Relaxed structures: Pmc21 ScAlN2(110) [wurtzite (10-10)] on Pnna GeAsSe(001)

3 cells of ScAlN2(110) on 2 of GeAsSe(001), with [001] along [100]; the film is strained by +3.2% and +0.1% in the plane and −1.5% along its normal. The learned potential PET-MAD placed the film on the substrate, for up to three pairs of terminations. DFT then relaxed up to 6 Å on each side of the interface, with the rest of the substrate held and the rest of the film rigid, and the same atoms of each slab alone.

The interface (42 Al, 32 As, 32 Ge, 84 N, 42 Sc and 32 Se atoms), relaxed in r2SCAN+rVV10:
264
Lattice="5.0911 0 0 0 20.3777 0 0 0 56" pbc="T T F"
Se 4.739 1.583 7.157
Se 2.9 8.609 7.154
Se 4.739 11.772 7.157
Se 2.9 18.798 7.154
As 2.148 4.232 7.432
As 0.402 5.965 7.431
As 2.148 14.42 7.432
As 0.402 16.154 7.431
Ge 3.823 0 8.639
Ge 3.823 10.189 8.639
Ge 1.03 2.556 8.831
Ge 1.521 7.64 8.832
Ge 1.03 12.745 8.831
Ge 1.521 17.829 8.832
Ge 3.821 5.096 9.035
Ge 3.821 15.285 9.035
As 2.145 0.879 10.231
As 0.406 9.315 10.236
As 2.145 11.068 10.231
As 0.406 19.503 10.236
Se 4.718 3.491 10.511
Se 2.925 6.698 10.51
Se 4.718 13.68 10.511
Se 2.925 16.887 10.51
Se 2.181 3.502 13.133
Se 0.365 6.687 13.133
Se 2.181 13.691 13.133
Se 0.365 16.875 13.133
As 4.691 0.873 13.368
As 2.945 9.316 13.368
As 4.691 11.062 13.368
As 2.945 19.505 13.368
Ge 1.273 5.094 14.619
Ge 1.273 15.283 14.619
Ge 3.595 2.547 14.795
Ge 4.041 7.642 14.795
Ge 3.595 12.736 14.795
Ge 4.041 17.831 14.795
Ge 1.273 0 14.97
Ge 1.273 10.189 14.97
As 4.691 4.222 16.221
As 2.945 5.967 16.221
As 4.691 14.411 16.221
As 2.945 16.156 16.221
Se 2.181 1.592 16.456
Se 0.365 8.597 16.456
Se 2.181 11.781 16.456
Se 0.365 18.785 16.456
Se 4.726 1.592 19.055
Se 2.91 8.597 19.055
Se 4.726 11.781 19.055
Se 2.91 18.785 19.055
As 2.146 4.222 19.29
As 0.4 5.967 19.29
As 2.146 14.411 19.29
As 0.4 16.156 19.29
Ge 3.818 0 20.541
Ge 3.818 10.189 20.541
Ge 1.05 2.547 20.716
Ge 1.496 7.642 20.716
Ge 1.05 12.736 20.716
Ge 1.496 17.831 20.716
Ge 3.818 5.094 20.892
Ge 3.818 15.283 20.892
As 2.146 0.873 22.143
As 0.4 9.316 22.143
As 2.146 11.062 22.143
As 0.4 19.505 22.143
Se 4.726 3.502 22.378
Se 2.91 6.687 22.378
Se 4.726 13.691 22.378
Se 2.91 16.875 22.378
Se 2.252 3.67 24.916
Se 2.233 13.738 24.925
Se 0.409 6.819 25.066
Se 0.35 16.996 25.128
As 4.621 0.875 25.177
As 2.916 9.314 25.232
As 4.633 11.081 25.156
As 2.911 19.486 25.267
Ge 1.249 15.256 26.436
Ge 1.253 5.127 26.498
Ge 3.663 2.681 26.563
Ge 3.616 12.766 26.615
Ge 4.032 7.691 26.704
Ge 1.194 10.217 26.749
Ge 4.03 17.919 26.823
Ge 1.152 20.323 26.788
Se 1.934 1.833 28.044
As 2.934 16.073 28.041
As 2.929 6.025 28.101
As 4.732 14.37 28.126
As 4.684 4.285 28.216
Se 2.012 11.907 28.201
Se 0.204 8.848 28.426
Se 0.139 19.036 28.567
Sc 2.23 8.049 30.638
Sc 2.29 1.28 30.733
Sc 2.27 14.898 30.722
N 4.112 4.844 30.857
N 4.153 11.655 30.871
N 4.126 18.437 30.851
N 4.231 1.221 31.038
N 4.178 7.98 30.954
N 4.219 14.815 31.034
Al 2.379 11.536 31.071
Al 2.363 18.313 31.146
Al 2.362 4.74 31.203
N 1.567 6.327 31.61
N 1.603 13.126 31.591
N 1.585 19.89 31.613
Sc 4.747 3.079 31.708
Al 4.763 6.38 31.7
N 1.815 9.863 31.71
Sc 4.724 9.88 31.653
Al 4.796 13.161 31.712
Sc 4.745 16.671 31.717
Al 4.781 19.97 31.73
N 1.811 3.077 31.78
N 1.812 16.667 31.78
N 4.347 6.356 33.622
Sc 2.205 6.465 33.615
Al 2.296 9.877 33.627
N 4.367 13.142 33.637
Sc 2.222 13.224 33.597
N 4.353 19.923 33.637
Sc 2.211 20.022 33.62
Al 2.298 3.083 33.676
N 4.175 3.205 33.705
N 4.179 9.99 33.671
Al 2.3 16.66 33.678
N 4.176 16.788 33.703
N 1.639 4.662 34.462
Al 4.83 4.744 34.548
N 1.643 11.437 34.457
Al 4.835 11.521 34.539
N 1.639 18.235 34.469
Sc 4.745 1.43 34.566
N 1.821 1.468 34.608
Sc 4.746 8.234 34.562
N 1.821 8.273 34.603
N 1.826 15.048 34.606
Sc 4.753 15.006 34.568
Al 4.833 18.315 34.556
N 4.38 4.712 36.423
Sc 2.219 4.753 36.439
Sc 2.219 11.545 36.439
N 4.38 11.504 36.423
Sc 2.219 18.338 36.439
N 4.38 18.297 36.423
Al 2.292 1.438 36.484
Al 2.292 8.231 36.484
Al 2.292 15.023 36.484
N 4.181 1.526 36.551
N 4.181 8.318 36.551
N 4.181 15.111 36.551
N 1.634 2.993 37.324
N 1.634 9.785 37.324
N 1.634 16.578 37.324
Al 4.839 3.082 37.39
Sc 4.767 6.559 37.436
Al 4.839 9.874 37.39
Sc 4.767 13.351 37.436
Al 4.839 16.667 37.39
Sc 4.767 20.144 37.436
N 1.836 6.6 37.451
N 1.836 13.393 37.451
N 1.836 20.186 37.451
Sc 2.219 3.125 39.292
N 4.38 3.083 39.276
Al 2.292 6.602 39.338
Sc 2.219 9.917 39.292
N 4.38 9.876 39.276
Al 2.292 13.395 39.338
Sc 2.219 16.71 39.292
N 4.38 16.668 39.276
Al 2.292 20.188 39.338
N 4.181 6.69 39.405
N 4.181 13.483 39.405
N 4.181 20.275 39.405
N 1.634 1.364 40.178
Al 4.839 1.454 40.244
N 1.634 8.157 40.178
Al 4.839 8.246 40.244
N 1.634 14.95 40.178
Al 4.839 15.039 40.244
Sc 4.767 4.93 40.29
N 1.836 4.972 40.305
Sc 4.767 11.723 40.29
N 1.836 11.764 40.305
Sc 4.767 18.515 40.29
N 1.836 18.557 40.305
Sc 2.219 1.496 42.146
N 4.38 1.455 42.13
N 4.38 8.247 42.13
Sc 2.219 8.289 42.146
N 4.38 15.04 42.13
Sc 2.219 15.081 42.146
Al 2.292 4.974 42.192
Al 2.292 11.767 42.192
Al 2.292 18.559 42.192
N 4.181 5.062 42.259
N 4.181 11.854 42.259
N 4.181 18.647 42.259
N 1.634 6.529 43.032
N 1.634 13.321 43.032
N 1.634 20.114 43.032
Sc 4.767 3.302 43.143
Al 4.839 6.618 43.097
Sc 4.767 10.095 43.143
Al 4.839 13.41 43.097
Sc 4.767 16.887 43.143
Al 4.839 20.203 43.097
N 1.836 3.344 43.159
N 1.836 10.136 43.159
N 1.836 16.929 43.159
Al 2.277 3.319 45.039
Sc 2.208 6.621 45.012
N 4.375 6.582 44.972
Al 2.277 10.112 45.039
Sc 2.208 13.414 45.012
N 4.375 13.375 44.972
Al 2.277 16.904 45.039
Sc 2.208 20.206 45.012
N 4.375 20.167 44.972
N 4.175 3.406 45.122
N 4.175 10.199 45.122
N 4.175 16.991 45.122
Sc 4.758 1.615 45.949
N 1.625 4.853 45.899
Al 4.843 4.975 45.914
Sc 4.758 8.407 45.949
N 1.625 11.645 45.899
Al 4.843 11.768 45.914
Sc 4.758 15.2 45.949
N 1.625 18.438 45.899
Al 4.843 18.561 45.914
N 1.811 1.699 45.963
N 1.811 8.491 45.963
N 1.811 15.284 45.963
N 4.373 4.979 47.821
N 4.373 11.771 47.821
N 4.373 18.564 47.821
Al 2.224 1.671 47.909
Sc 2.196 4.958 47.912
Al 2.224 8.464 47.909
Sc 2.196 11.75 47.912
Al 2.224 15.257 47.909
Sc 2.196 18.543 47.912
N 4.136 1.728 47.965
N 4.136 8.521 47.965
N 4.136 15.313 47.965
Al 4.942 3.31 48.395
Al 4.942 10.103 48.395
Al 4.942 16.895 48.395
N 1.68 0.034 48.652
N 1.588 3.205 48.743
N 1.68 6.827 48.652
N 1.588 9.998 48.743
N 1.68 13.62 48.652
N 1.588 16.79 48.743
Sc 4.814 6.772 48.851
Sc 4.814 13.565 48.851
Sc 4.814 20.358 48.851

The strained slab of Pmc21 ScAlN2(110) [wurtzite (10-10)] alone (42 Al, 84 N and 42 Sc atoms), relaxed in r2SCAN+rVV10:
168
Lattice="5.0911 0 0 0 20.3777 0 0 0 32" pbc="T T F"
Sc 2.27 1.301 6.941
Sc 2.27 8.093 6.941
Sc 2.27 14.886 6.941
N 4.126 4.866 7.061
N 4.126 11.659 7.061
N 4.126 18.451 7.061
N 4.214 1.239 7.16
N 4.215 8.032 7.16
N 4.215 14.824 7.16
Al 2.387 4.76 7.398
Al 2.387 11.552 7.398
Al 2.387 18.345 7.398
N 1.587 6.349 7.821
N 1.587 13.142 7.821
N 1.587 19.934 7.82
Sc 4.732 3.107 7.884
Al 4.771 6.398 7.888
Sc 4.732 9.9 7.884
Al 4.771 13.191 7.888
Sc 4.732 16.693 7.884
Al 4.771 19.983 7.888
N 1.812 3.09 7.971
N 1.812 9.883 7.971
N 1.812 16.675 7.971
N 4.35 6.374 9.831
Sc 2.207 6.466 9.831
N 4.35 13.167 9.831
Sc 2.207 13.258 9.831
N 4.35 19.959 9.831
Sc 2.207 20.051 9.831
Al 2.295 3.097 9.877
N 4.172 3.219 9.898
Al 2.295 9.89 9.877
N 4.172 10.012 9.898
Al 2.295 16.682 9.877
N 4.172 16.804 9.898
N 1.634 4.67 10.67
Al 4.824 4.755 10.75
N 1.634 11.463 10.67
Al 4.824 11.548 10.75
N 1.634 18.255 10.67
Al 4.824 18.341 10.75
N 1.819 1.49 10.818
Sc 4.743 1.452 10.773
Sc 4.743 8.244 10.773
N 1.819 8.283 10.818
Sc 4.743 15.037 10.773
N 1.819 15.076 10.818
N 4.375 4.73 12.632
Sc 2.215 4.771 12.648
N 4.375 11.523 12.632
Sc 2.215 11.564 12.648
N 4.375 18.315 12.632
Sc 2.215 18.357 12.648
Al 2.288 1.457 12.693
Al 2.288 8.249 12.693
Al 2.288 15.042 12.693
N 4.176 1.544 12.76
N 4.176 8.337 12.76
N 4.176 15.13 12.76
N 1.63 3.011 13.534
N 1.63 9.804 13.534
N 1.63 16.596 13.534
Al 4.834 3.1 13.599
Sc 4.763 6.577 13.645
Al 4.834 9.893 13.599
Sc 4.763 13.37 13.645
Al 4.834 16.686 13.599
Sc 4.763 20.162 13.645
N 1.831 6.619 13.66
N 1.831 13.411 13.66
N 1.831 20.204 13.66
Sc 2.215 3.143 15.502
N 4.375 3.102 15.486
Al 2.288 6.621 15.547
Sc 2.215 9.936 15.502
N 4.375 9.894 15.486
Al 2.288 13.413 15.547
Sc 2.215 16.728 15.502
N 4.375 16.687 15.486
Al 2.288 20.206 15.547
N 4.176 6.709 15.614
N 4.176 13.501 15.614
N 4.176 20.294 15.614
N 1.63 1.383 16.387
N 1.63 8.175 16.387
N 1.63 14.968 16.387
Al 4.834 1.472 16.453
Sc 4.763 4.949 16.499
N 1.831 4.99 16.514
Al 4.834 8.265 16.453
Sc 4.763 11.741 16.499
N 1.831 11.783 16.514
Al 4.834 15.057 16.453
Sc 4.763 18.534 16.499
N 1.831 18.576 16.514
N 4.375 1.473 18.339
N 4.375 8.266 18.339
N 4.375 15.058 18.339
Sc 2.215 1.515 18.355
Al 2.288 4.992 18.401
Sc 2.215 8.307 18.355
Al 2.288 11.785 18.401
Sc 2.215 15.1 18.355
Al 2.288 18.578 18.401
N 4.176 5.08 18.468
N 4.176 11.873 18.468
N 4.176 18.665 18.468
N 1.63 6.547 19.241
N 1.63 13.34 19.241
N 1.63 20.132 19.241
Al 4.834 6.636 19.307
Al 4.834 13.429 19.307
Al 4.834 20.221 19.307
Sc 4.763 3.32 19.353
N 1.831 3.362 19.368
Sc 4.763 10.113 19.353
N 1.831 10.155 19.368
N 1.831 16.947 19.368
Sc 4.763 16.905 19.353
Al 2.272 3.338 21.249
Sc 2.203 6.64 21.221
N 4.37 6.601 21.182
Al 2.272 10.13 21.249
Sc 2.203 13.432 21.221
N 4.37 13.393 21.182
Al 2.272 16.923 21.249
Sc 2.203 20.225 21.221
N 4.37 20.186 21.182
N 4.171 3.425 21.332
N 4.171 10.217 21.332
N 4.171 17.01 21.332
N 1.621 4.871 22.108
Al 4.838 4.994 22.123
N 1.621 11.664 22.108
Al 4.838 11.786 22.123
N 1.621 18.456 22.108
Al 4.838 18.579 22.123
Sc 4.753 1.633 22.158
N 1.806 1.717 22.173
Sc 4.753 8.426 22.158
N 1.806 8.51 22.173
Sc 4.753 15.218 22.158
N 1.806 15.302 22.173
N 4.368 4.997 24.03
N 4.368 11.79 24.03
N 4.368 18.582 24.03
Al 2.219 1.69 24.119
Sc 2.191 4.976 24.121
Al 2.219 8.482 24.119
Sc 2.191 11.769 24.121
Al 2.219 15.275 24.119
Sc 2.191 18.561 24.121
N 4.131 1.746 24.175
N 4.131 8.539 24.175
N 4.131 15.332 24.175
Al 4.937 3.329 24.604
Al 4.937 10.121 24.604
Al 4.937 16.914 24.604
N 1.675 0.053 24.861
N 1.675 6.845 24.861
N 1.675 13.638 24.861
N 1.583 3.224 24.952
N 1.583 10.016 24.952
N 1.583 16.809 24.952
Sc 4.809 -0.002 25.061
Sc 4.809 6.791 25.061
Sc 4.809 13.584 25.061
